Relaxed structures: Fm-3m Al(100) on Pm-3m HoMg(100)

9 cells of Al(100) on 5 of HoMg(100), with [01-1] along [012]; the film is strained by −0.3% and −0.3% in the plane and +0.4% along its normal. The learned potential PET-MAD placed the film on the substrate, for up to three pairs of terminations. DFT then relaxed up to 6 Å on each side of the interface, with the rest of the substrate held and the rest of the film rigid, and the same atoms of each slab alone.

The interface (Al54Ho20Mg20), relaxed in r2SCAN+rVV10:
94
Lattice="3.7637 7.5273 0 -7.5273 3.7637 0 0 0 40.32" pbc="T T F"
Mg -1.882 1.882 7.114
Mg -5.646 5.645 7.114
Mg -1.882 5.645 7.114
Mg 1.881 5.645 7.114
Mg -1.882 9.409 7.114
Ho -3.766 3.763 9.088
Ho -0.002 3.763 9.088
Ho -3.766 7.527 9.088
Ho -0.002 7.527 9.088
Ho 3.762 7.527 9.088
Mg -1.88 1.881 11.016
Mg -5.644 5.645 11.016
Mg -1.88 5.645 11.016
Mg 1.883 5.645 11.016
Mg -1.88 9.409 11.016
Ho 0 0 12.908
Ho -3.764 3.764 12.908
Ho 0 3.764 12.908
Ho -3.764 7.527 12.908
Ho 0 7.527 12.908
Mg -1.882 1.882 14.79
Mg -5.645 5.646 14.79
Mg -1.882 5.646 14.79
Mg 1.882 5.645 14.79
Mg -1.882 9.409 14.79
Ho -7.525 3.762 16.526
Ho -3.737 3.74 16.69
Ho 0.027 3.788 16.686
Ho -3.787 7.498 16.692
Ho -0.028 7.553 16.689
Mg -1.742 1.791 18.521
Mg -5.74 5.504 18.534
Mg -1.875 5.641 18.511
Mg 1.971 5.78 18.518
Mg -2.018 9.502 18.53
Ho -3.324 3.541 20.571
Ho 0.23 4.193 20.57
Ho -3.972 7.096 20.569
Ho 3.744 7.518 20.587
Ho -0.421 7.743 20.569
Al -2.419 1.248 22.826
Al 2.522 5.087 22.831
Al -6.258 6.185 22.819
Al -1.319 10.029 22.827
Al -1.303 3.75 23.081
Al -3.754 5.076 23.082
Al 0.02 6.204 23.079
Al -2.431 7.527 23.08
Al -7.512 3.757 23.392
Al -3.169 3.104 24.982
Al 0.667 4.336 24.981
Al -1.867 5.639 25.042
Al -4.402 6.941 24.983
Al -0.564 8.172 24.982
Al -0.646 1.912 25.06
Al -5.593 4.419 25.06
Al 1.859 6.859 25.061
Al -3.086 9.365 25.06
Al -2.497 1.248 26.996
Al -5 2.501 26.995
Al -7.512 3.757 27
Al -1.247 3.761 26.982
Al -3.744 5.018 26.982
Al -6.257 6.269 26.995
Al 0.011 6.258 26.982
Al -2.487 7.516 26.982
Al -5.004 8.772 26.996
Al -0.612 1.875 28.99
Al -3.121 3.129 28.99
Al -5.63 4.384 28.99
Al 0.643 4.384 28.99
Al -1.867 5.638 28.99
Al -4.376 6.893 28.99
Al 1.897 6.893 28.99
Al -0.612 8.148 28.99
Al -3.121 9.402 28.99
Al -2.494 1.248 31.008
Al -5.004 2.502 31.008
Al -7.513 3.757 31.008
Al -1.24 3.757 31.008
Al -3.749 5.011 31.008
Al -6.258 6.266 31.008
Al 0.015 6.266 31.008
Al -2.494 7.521 31.008
Al -5.004 8.775 31.008
Al -0.611 1.873 33.042
Al -3.12 3.128 33.042
Al -5.63 4.382 33.042
Al 0.643 4.382 33.042
Al -1.866 5.637 33.042
Al -4.375 6.892 33.042
Al 1.898 6.892 33.042
Al -0.611 8.146 33.042
Al -3.12 9.401 33.042

The strained slab of Fm-3m Al(100) alone (Al54), relaxed in r2SCAN+rVV10:
54
Lattice="3.7637 7.5273 0 -7.5273 3.7637 0 0 0 24" pbc="T T F"
Al -2.49 1.246 7.122
Al -4.999 2.501 7.122
Al -7.508 3.755 7.122
Al -1.235 3.755 7.122
Al -3.744 5.01 7.122
Al -6.253 6.264 7.122
Al 0.019 6.264 7.122
Al -2.49 7.519 7.122
Al -4.999 8.773 7.122
Al -0.608 1.873 9.072
Al -3.117 3.128 9.072
Al -5.626 4.383 9.072
Al 0.647 4.383 9.072
Al -1.862 5.637 9.072
Al -4.372 6.892 9.072
Al 1.901 6.892 9.072
Al -0.608 8.146 9.072
Al -3.117 9.401 9.072
Al -2.49 1.246 10.983
Al -4.999 2.501 10.983
Al -7.508 3.755 10.983
Al -1.235 3.755 10.983
Al -3.744 5.01 10.983
Al -6.253 6.264 10.983
Al 0.019 6.264 10.983
Al -2.49 7.519 10.983
Al -4.999 8.774 10.983
Al -0.608 1.873 13.012
Al -3.117 3.128 13.012
Al -5.627 4.383 13.012
Al 0.646 4.383 13.012
Al -1.863 5.637 13.012
Al -4.372 6.892 13.012
Al 1.901 6.892 13.012
Al -0.608 8.146 13.012
Al -3.117 9.401 13.012
Al -2.491 1.246 15.03
Al -5 2.501 15.03
Al -7.509 3.756 15.03
Al -1.236 3.756 15.03
Al -3.745 5.01 15.03
Al -6.254 6.265 15.03
Al 0.018 6.265 15.03
Al -2.491 7.519 15.03
Al -5 8.774 15.03
Al -0.608 1.872 17.064
Al -3.117 3.127 17.064
Al -5.626 4.381 17.064
Al 0.647 4.381 17.064
Al -1.862 5.636 17.064
Al -4.371 6.89 17.064
Al 1.901 6.89 17.064
Al -0.608 8.145 17.064
Al -3.117 9.399 17.064

The interface (Al54Ho20Mg20), relaxed in r2SCAN+rVV10:
94
Lattice="3.7637 7.5273 0 -7.5273 3.7637 0 0 0 40.32" pbc="T T F"
Ho -0.003 0.002 7.275
Ho -3.767 3.766 7.275
Ho -0.003 3.766 7.275
Ho -3.767 7.53 7.275
Ho -0.003 7.53 7.275
Mg -1.883 1.885 9.13
Mg -5.646 5.649 9.13
Mg -1.883 5.649 9.13
Mg 1.881 5.649 9.13
Mg -1.883 9.412 9.13
Ho -0.005 0.002 11.047
Ho -3.769 3.766 11.047
Ho -0.005 3.766 11.047
Ho -3.769 7.529 11.047
Ho -0.005 7.529 11.047
Mg -1.882 1.882 12.966
Mg -5.645 5.646 12.966
Mg -1.882 5.646 12.966
Mg 1.882 5.645 12.966
Mg -1.882 9.409 12.966
Ho 0 0 14.848
Ho -3.764 3.764 14.848
Ho 0 3.764 14.848
Ho -3.764 7.527 14.848
Ho 0 7.527 14.848
Mg -1.865 1.886 16.672
Mg -5.647 5.647 16.675
Mg -1.901 5.642 16.669
Mg 1.883 5.629 16.671
Mg -1.884 9.431 16.669
Ho -0.004 7.529 18.409
Ho -0.039 3.724 18.559
Ho -3.729 3.811 18.561
Ho -3.806 7.566 18.553
Ho -3.719 11.258 18.557
Mg -1.932 1.569 20.57
Mg 1.581 5.697 20.562
Mg -1.838 5.959 20.568
Mg -1.577 9.366 20.569
Mg -5.653 5.66 20.693
Al -0.02 7.543 22.574
Al -0.057 1.372 22.874
Al -5.129 3.742 22.87
Al 1.33 3.829 22.87
Al -3.737 6.202 22.87
Al -2.603 2.567 23.045
Al -1.2 5.003 23.059
Al 2.525 6.373 23.052
Al -2.567 8.731 23.052
Al -0.623 3.145 24.943
Al -3.182 4.428 24.942
Al -5.663 5.67 24.904
Al 0.627 5.697 24.941
Al -1.874 6.906 24.94
Al -4.426 8.155 24.943
Al 1.833 8.199 24.939
Al -0.666 9.404 24.938
Al -3.143 10.713 24.942
Al -0.023 1.278 26.873
Al -2.529 2.539 26.879
Al -5.038 3.786 26.872
Al 1.232 3.79 26.873
Al -1.276 5.037 26.88
Al -3.782 6.298 26.873
Al 2.494 6.296 26.88
Al -0.021 7.552 26.879
Al -2.535 8.808 26.879
Al -0.648 3.161 28.888
Al -3.157 4.416 28.888
Al -5.666 5.67 28.888
Al 0.606 5.67 28.888
Al -1.903 6.925 28.888
Al -4.412 8.179 28.888
Al 1.861 8.179 28.888
Al -0.648 9.434 28.888
Al -3.157 10.688 28.888
Al -0.021 1.279 30.906
Al -2.531 2.534 30.906
Al -5.04 3.789 30.906
Al 1.233 3.788 30.906
Al -1.276 5.043 30.906
Al -3.785 6.298 30.906
Al 2.488 6.298 30.906
Al -0.021 7.552 30.906
Al -2.531 8.807 30.906
Al -0.648 3.159 32.94
Al -3.157 4.414 32.94
Al -5.666 5.669 32.94
Al 0.607 5.669 32.94
Al -1.902 6.923 32.94
Al -4.411 8.178 32.94
Al 1.861 8.178 32.94
Al -0.648 9.432 32.94
Al -3.157 10.687 32.94
